Relaxed structures: R-3m YOF(0001) on Cmcm AgCuS(001)

4 cells of YOF(0001) on 4 of AgCuS(001), with [11-20] along [1-10]; the film is strained by +3.9% and +2.5% in the plane and −2.7% along its normal. The learned potential PET-MAD placed the film on the substrate, for up to three pairs of terminations. DFT then relaxed up to 6 Å on each side of the interface, with the rest of the substrate held and the rest of the film rigid, and the same atoms of each slab alone.

The interface (24 Ag, 24 Cu, 24 F, 24 O, 24 S and 24 Y atoms), relaxed in r2SCAN+rVV10:
144
Lattice="7.7853 0 0 -3.8096 6.7895 0 0 0 56" pbc="T T F"
S 5.107 3.822 6.737
Ag -1.175 2.937 8.398
Ag 3.758 2.965 8.526
Ag -2.551 5.434 8.516
Ag 3.594 0.185 9.049
S 1.624 5.888 10.503
S -0.253 2.425 10.56
Cu 1.709 1.283 10.655
Cu 3.56 4.763 10.729
Cu 5.582 1.326 10.76
Cu -0.241 4.658 10.758
S 3.573 2.494 10.911
S -2.236 5.858 10.898
Ag 7.72 0.065 12.504
Ag 1.898 3.424 12.507
Ag -1.742 3.297 12.577
Ag 0.401 6.599 12.66
S 2.718 0.688 14.584
S 6.611 0.688 14.584
Cu 0.756 1.837 14.584
Cu 4.648 1.837 14.584
S 0.813 4.083 14.584
S 4.706 4.083 14.584
Cu -1.149 5.232 14.584
Cu 2.744 5.232 14.584
Ag 0 0 16.612
Ag 3.893 0 16.612
Ag -1.905 3.395 16.612
Ag 1.988 3.395 16.612
Cu 1.232 1.558 18.64
Cu 5.125 1.558 18.64
S -0.73 2.707 18.64
S 3.162 2.707 18.64
Cu -0.673 4.953 18.64
Cu 3.22 4.953 18.64
S -2.635 6.102 18.64
S 1.258 6.102 18.64
Ag 0 0 20.669
Ag 3.893 0 20.669
Ag -1.905 3.395 20.669
Ag 1.988 3.395 20.669
S 2.718 0.688 22.697
S 6.611 0.688 22.697
Cu 0.756 1.837 22.697
Cu 4.648 1.837 22.697
S 0.813 4.083 22.697
S 4.706 4.083 22.697
Cu -1.149 5.232 22.697
Cu 2.744 5.232 22.697
Ag 0 0 24.725
Ag 3.893 0 24.725
Ag -1.905 3.395 24.725
Ag 1.988 3.395 24.725
Cu 1.514 1.392 26.532
Cu 5.419 1.406 26.53
Cu -0.397 4.771 26.53
S 1.557 5.927 26.545
S 3.448 2.583 26.56
S -2.388 5.913 26.56
S -0.437 2.535 26.67
Cu 3.501 4.787 27.04
Ag 3.436 0.267 28.068
Cu -0.477 2.556 28.944
Ag 2.053 3.998 29.25
Ag 3.48 6.434 29.249
Ag 4.848 3.997 29.309
S 1.245 1.548 30.172
S 5.582 1.535 30.18
Cu 3.415 1.821 30.174
S -0.431 4.562 30.18
Cu -1.741 6.312 30.174
Cu 0.922 6.296 30.202
F 3.424 2.593 32.284
F -2.41 5.925 32.284
F 1.559 5.923 32.277
F -0.478 2.557 32.578
Y 1.429 1.44 33.3
Y 5.373 1.447 33.302
Y -0.457 4.786 33.302
Y 3.439 4.822 33.346
O 3.395 0.289 33.788
O 7.283 0.254 33.841
O 1.518 3.705 33.841
O 5.344 3.706 33.845
O 1.445 1.431 35.512
O 5.344 1.433 35.514
O -0.459 4.819 35.514
O 3.433 4.825 35.552
Y 3.386 0.294 36.019
Y 7.278 0.294 36.048
Y 1.48 3.689 36.048
Y 5.371 3.691 36.051
F -0.486 2.561 37.039
F 3.405 2.553 37.035
F -2.384 5.961 37.035
F 1.492 5.962 37.035
F 3.367 0.305 38.409
F 7.259 0.305 38.409
F 1.462 3.7 38.409
F 5.355 3.7 38.409
Y -0.498 2.568 39.404
Y 3.394 2.568 39.404
Y -2.403 5.963 39.404
Y 1.489 5.963 39.404
O 1.438 1.434 39.92
O 5.331 1.434 39.92
O -0.467 4.829 39.92
O 3.426 4.829 39.92
O -0.5 2.569 41.637
O 3.392 2.569 41.637
O -2.405 5.964 41.637
O 1.488 5.964 41.637
Y 1.437 1.436 42.152
Y 5.33 1.436 42.152
Y -0.468 4.83 42.152
Y 3.425 4.83 42.152
F 3.369 0.304 43.148
F 7.261 0.304 43.148
F 1.464 3.699 43.148
F 5.357 3.699 43.148
F 1.434 1.437 44.516
F 5.327 1.437 44.516
F -0.471 4.832 44.516
F 3.422 4.832 44.516
Y 3.353 0.309 45.523
Y 7.246 0.309 45.523
Y 1.449 3.704 45.523
Y 5.341 3.704 45.523
O -0.501 2.568 46.05
O 3.392 2.568 46.05
O -2.406 5.963 46.05
O 1.487 5.963 46.05
O 3.354 0.314 47.729
O 7.247 0.314 47.729
O 1.449 3.708 47.729
O 5.342 3.708 47.729
Y -0.508 2.57 48.261
Y 3.385 2.57 48.261
Y -2.413 5.965 48.261
Y 1.48 5.965 48.261
F 1.416 1.455 49.255
F 5.309 1.455 49.255
F -0.489 4.849 49.255
F 3.404 4.849 49.255

The strained slab of R-3m YOF(0001) alone (24 F, 24 O and 24 Y atoms), relaxed in r2SCAN+rVV10:
72
Lattice="7.7853 0 0 -3.8096 6.7895 0 0 0 30.24" pbc="T T F"
F -0.458 2.547 6.658
F 3.435 2.547 6.658
F -2.362 5.941 6.658
F 1.53 5.941 6.658
Y 1.459 1.423 7.652
Y 5.352 1.423 7.652
Y -0.446 4.818 7.652
Y 3.447 4.818 7.652
O 3.399 0.288 8.177
O 7.292 0.288 8.177
O 1.495 3.683 8.177
O 5.387 3.683 8.177
O 1.454 1.427 9.857
O 5.346 1.427 9.857
O -0.451 4.822 9.857
O 3.441 4.822 9.857
Y 3.391 0.293 10.381
Y 7.284 0.293 10.381
Y 1.486 3.688 10.381
Y 5.379 3.688 10.381
F -0.48 2.56 11.379
F 3.413 2.56 11.379
F -2.385 5.955 11.379
F 1.508 5.955 11.379
F 3.372 0.304 12.757
F 7.265 0.304 12.757
F 1.467 3.699 12.757
F 5.36 3.699 12.757
Y -0.493 2.567 13.752
Y 3.4 2.567 13.752
Y -2.398 5.962 13.752
Y 1.495 5.962 13.752
O 1.443 1.433 14.268
O 5.336 1.433 14.268
O -0.461 4.828 14.268
O 3.431 4.828 14.268
O -0.495 2.568 15.985
O 3.398 2.568 15.985
O -2.4 5.963 15.985
O 1.493 5.963 15.985
Y 1.442 1.435 16.5
Y 5.335 1.435 16.5
Y -0.463 4.829 16.5
Y 3.43 4.829 16.5
F 3.374 0.303 17.496
F 7.267 0.303 17.496
F 1.469 3.698 17.496
F 5.362 3.698 17.496
F 1.44 1.436 18.864
F 5.332 1.436 18.864
F -0.465 4.83 18.864
F 3.427 4.83 18.864
Y 3.359 0.308 19.872
Y 7.251 0.308 19.872
Y 1.454 3.703 19.872
Y 5.347 3.703 19.872
O -0.496 2.567 20.398
O 3.397 2.567 20.398
O -2.401 5.962 20.398
O 1.492 5.962 20.398
O 3.359 0.313 22.077
O 7.252 0.313 22.077
O 1.454 3.707 22.077
O 5.347 3.707 22.077
Y -0.503 2.569 22.609
Y 3.39 2.569 22.609
Y -2.408 5.964 22.609
Y 1.485 5.964 22.609
F 1.421 1.454 23.603
F 5.314 1.454 23.603
F -0.483 4.848 23.603
F 3.409 4.848 23.603

The interface (24 Ag, 24 Cu, 24 F, 24 O, 24 S and 24 Y atoms), relaxed in r2SCAN+rVV10:
144
Lattice="7.7853 0 0 -3.8096 6.7895 0 0 0 56" pbc="T T F"
S 0.767 6.334 7.202
S 2.717 3.165 7.27
S -3.275 6.316 7.263
Cu 1.419 1.466 7.553
Cu 4.026 1.543 7.71
Cu 2.586 5.333 7.757
Cu -1.249 5.889 7.75
Ag 4.674 4.073 9.014
Ag 7.481 0.446 9.368
Ag 1.484 3.445 9.374
Ag 0.589 6.497 9.707
S 2.595 0.761 11.408
Cu 4.434 2.026 11.42
Cu -1.413 5.327 11.405
S 6.414 0.891 11.502
Cu 0.664 1.894 11.469
S 0.548 4.159 11.498
S 4.438 4.245 11.486
Cu 2.44 5.416 11.487
Ag 0 0 13.373
Ag 3.893 0 13.373
Ag -1.905 3.395 13.373
Ag 1.988 3.395 13.373
Cu 1.232 1.558 15.401
Cu 5.125 1.558 15.401
S -0.73 2.707 15.401
S 3.162 2.707 15.401
Cu -0.673 4.953 15.401
Cu 3.22 4.953 15.401
S -2.635 6.102 15.401
S 1.258 6.102 15.401
Ag 0 0 17.429
Ag 3.893 0 17.429
Ag -1.905 3.395 17.429
Ag 1.988 3.395 17.429
S 2.718 0.688 19.457
S 6.611 0.688 19.457
Cu 0.756 1.837 19.457
Cu 4.648 1.837 19.457
S 0.813 4.083 19.457
S 4.706 4.083 19.457
Cu -1.149 5.232 19.457
Cu 2.744 5.232 19.457
Ag 0 0 21.485
Ag 3.893 0 21.485
Ag -1.905 3.395 21.485
Ag 1.988 3.395 21.485
Cu 1.232 1.558 23.513
Cu 5.125 1.558 23.513
S -0.73 2.707 23.513
S 3.162 2.707 23.513
Cu -0.673 4.953 23.513
Cu 3.22 4.953 23.513
S -2.635 6.102 23.513
S 1.258 6.102 23.513
Ag 3.403 0.474 25.374
Ag 3.84 6.727 25.648
Ag 2.172 3.441 25.674
Ag 6.152 2.472 25.819
S 0.126 4.581 26.516
Cu 1.55 6.128 27.107
S 4.382 4.003 27.238
Cu -1.882 5.684 27.177
S 2.288 1.087 27.766
Cu 4.462 1.657 27.799
S 6.607 0.922 27.947
Cu 0.536 2.707 27.89
Ag 2.604 4.273 28.893
Ag -1.92 3.785 29.255
Ag -0.255 6.227 29.295
Ag -3.25 6.365 29.365
S 0.468 3.945 29.996
F 5.908 3.004 31.694
F -3.439 6.565 31.729
F 0.424 6.721 31.785
F 2.495 3.077 31.952
Y 2.342 0.906 32.835
Y 6.178 0.913 32.826
Y 4.307 4.234 32.841
Y 0.474 4.29 32.779
O 0.344 2.05 33.31
O -1.493 5.377 33.3
O 2.368 5.44 33.317
O 4.285 1.988 33.455
O 2.295 0.864 35.024
O 6.241 0.874 35.049
O 4.316 4.289 35.037
O 0.445 4.28 35.053
Y 0.383 2.025 35.548
Y -1.505 5.399 35.54
Y 4.284 2.006 35.599
Y 2.384 5.419 35.557
F -1.541 3.144 36.554
F 2.371 3.129 36.56
F -3.435 6.532 36.569
F 0.445 6.551 36.554
F 0.411 2.003 37.931
F 4.303 2.003 37.931
F -1.494 5.398 37.931
F 2.399 5.398 37.931
Y -1.521 3.135 38.926
Y 2.371 3.135 38.926
Y -3.426 6.529 38.926
Y 0.466 6.529 38.926
O 2.339 0.873 39.442
O 6.232 0.873 39.442
O 0.434 4.268 39.442
O 4.327 4.268 39.442
O -1.52 3.133 41.159
O 2.373 3.133 41.159
O -3.425 6.528 41.159
O 0.468 6.528 41.159
Y 2.341 0.873 41.674
Y 6.234 0.873 41.674
Y 0.436 4.268 41.674
Y 4.329 4.268 41.674
F 0.409 2.004 42.67
F 4.301 2.004 42.67
F -1.496 5.399 42.67
F 2.397 5.399 42.67
F 2.343 0.871 44.038
F 6.236 0.871 44.038
F 0.439 4.266 44.038
F 4.331 4.266 44.038
Y 0.421 1.993 45.045
Y 4.313 1.993 45.045
Y -1.484 5.388 45.045
Y 2.409 5.388 45.045
O -1.52 3.132 45.571
O 2.373 3.132 45.571
O -3.425 6.527 45.571
O 0.468 6.527 45.571
O 0.425 1.996 47.251
O 4.317 1.996 47.251
O -1.48 5.391 47.251
O 2.412 5.391 47.251
Y -1.515 3.127 47.783
Y 2.377 3.127 47.783
Y -3.42 6.521 47.783
Y 0.473 6.521 47.783
F 2.368 0.864 48.776
F 6.261 0.864 48.776
F 0.463 4.259 48.776
F 4.356 4.259 48.776

The interface (24 Ag, 24 Cu, 24 F, 24 O, 24 S and 24 Y atoms), relaxed in r2SCAN+rVV10:
144
Lattice="7.7853 0 0 -3.8096 6.7895 0 0 0 57.6" pbc="T T F"
S 5.545 0.659 7.069
S 2.13 3.212 7.13
Cu 3.808 1.879 7.298
Cu 1.908 5.345 7.378
Ag 6.678 1.27 9.097
Ag 0.832 3.515 9.135
Ag 3.664 3.817 9.082
Ag 4.08 0.007 9.247
S 2.532 0.817 11.136
Cu 0.56 1.897 11.297
S 4.33 4.389 11.324
Cu -1.483 5.413 11.301
Cu 2.264 5.489 11.31
Cu 4.327 2.146 11.365
S 0.417 4.198 11.405
S 6.297 0.944 11.482
Ag 0 0 13.184
Ag 3.893 0 13.184
Ag -1.905 3.395 13.184
Ag 1.988 3.395 13.184
Cu 1.232 1.558 15.212
Cu 5.125 1.558 15.212
S -0.73 2.707 15.212
S 3.162 2.707 15.212
Cu -0.673 4.953 15.212
Cu 3.22 4.953 15.212
S -2.635 6.102 15.212
S 1.258 6.102 15.212
Ag 0 0 17.24
Ag 3.893 0 17.24
Ag -1.905 3.395 17.24
Ag 1.988 3.395 17.24
S 2.718 0.688 19.268
S 6.611 0.688 19.268
Cu 0.756 1.837 19.268
Cu 4.648 1.837 19.268
S 0.813 4.083 19.268
S 4.706 4.083 19.268
Cu -1.149 5.232 19.268
Cu 2.744 5.232 19.268
Ag 0 0 21.296
Ag 3.893 0 21.296
Ag -1.905 3.395 21.296
Ag 1.988 3.395 21.296
Cu 1.232 1.558 23.324
Cu 5.125 1.558 23.324
S -0.73 2.707 23.324
S 3.162 2.707 23.324
Cu -0.673 4.953 23.324
Cu 3.22 4.953 23.324
S -2.635 6.102 23.324
S 1.258 6.102 23.324
Ag 0 0 25.352
Ag 3.893 0 25.352
Ag -1.905 3.395 25.352
Ag 1.988 3.395 25.352
S 6.177 0.879 26.954
Cu -1.215 5.343 27.212
Cu 0.415 1.903 27.26
Cu 4.205 2.089 27.304
S 4.539 4.264 27.298
Cu 2.541 5.381 27.27
S 2.423 0.797 27.38
S 0.678 4.137 27.378
Ag -1.773 3.397 29.164
Ag 6.513 0.472 29.272
Ag -2.332 6.583 29.418
Ag 1.539 4.712 29.793
S -0.371 3.682 31.197
S 3.658 6.058 31.242
Cu -0.294 1.504 31.377
Cu -2.239 4.865 31.356
F 3.474 1.514 33.529
F -0.41 1.508 33.594
F -2.327 4.875 33.555
F 1.576 4.896 33.63
Y 1.568 2.645 34.535
Y -0.331 6.025 34.536
Y 3.521 6.012 34.511
Y 5.439 2.623 34.555
O 1.525 0.359 35.043
O 5.41 0.383 35.058
O -0.399 3.763 35.071
O 3.523 3.759 35.063
O 1.564 2.627 36.733
O -0.338 6.023 36.738
O 3.54 6.019 36.736
O 5.449 2.622 36.756
Y 1.523 0.362 37.249
Y 5.422 0.364 37.269
Y -0.378 3.76 37.265
Y 3.515 3.764 37.269
F -0.394 1.493 38.257
F 3.488 1.492 38.261
F -2.304 4.892 38.255
F 1.587 4.885 38.262
F 1.542 0.355 39.633
F 5.435 0.355 39.633
F -0.363 3.75 39.633
F 3.53 3.75 39.633
Y -0.39 1.486 40.627
Y 3.502 1.486 40.627
Y -2.295 4.881 40.627
Y 1.598 4.881 40.627
O 1.566 2.62 41.144
O 5.458 2.62 41.144
O -0.339 6.015 41.144
O 3.553 6.015 41.144
O -0.389 1.485 42.861
O 3.504 1.485 42.861
O -2.293 4.88 42.861
O 1.599 4.88 42.861
Y 1.568 2.62 43.376
Y 5.46 2.62 43.376
Y -0.337 6.014 43.376
Y 3.555 6.014 43.376
F 1.54 0.356 44.372
F 5.433 0.356 44.372
F -0.365 3.751 44.372
F 3.528 3.751 44.372
F 1.57 2.618 45.739
F 5.463 2.618 45.739
F -0.335 6.013 45.739
F 3.558 6.013 45.739
Y 1.552 0.345 46.747
Y 5.445 0.345 46.747
Y -0.353 3.74 46.747
Y 3.54 3.74 46.747
O -0.389 1.484 47.273
O 3.504 1.484 47.273
O -2.294 4.879 47.273
O 1.599 4.879 47.273
O 1.556 0.348 48.953
O 5.449 0.348 48.953
O -0.349 3.743 48.953
O 3.544 3.743 48.953
Y -0.384 1.479 49.485
Y 3.509 1.479 49.485
Y -2.289 4.874 49.485
Y 1.604 4.874 49.485
F 1.594 2.611 50.478
F 5.487 2.611 50.478
F -0.31 6.006 50.478
F 3.582 6.006 50.478
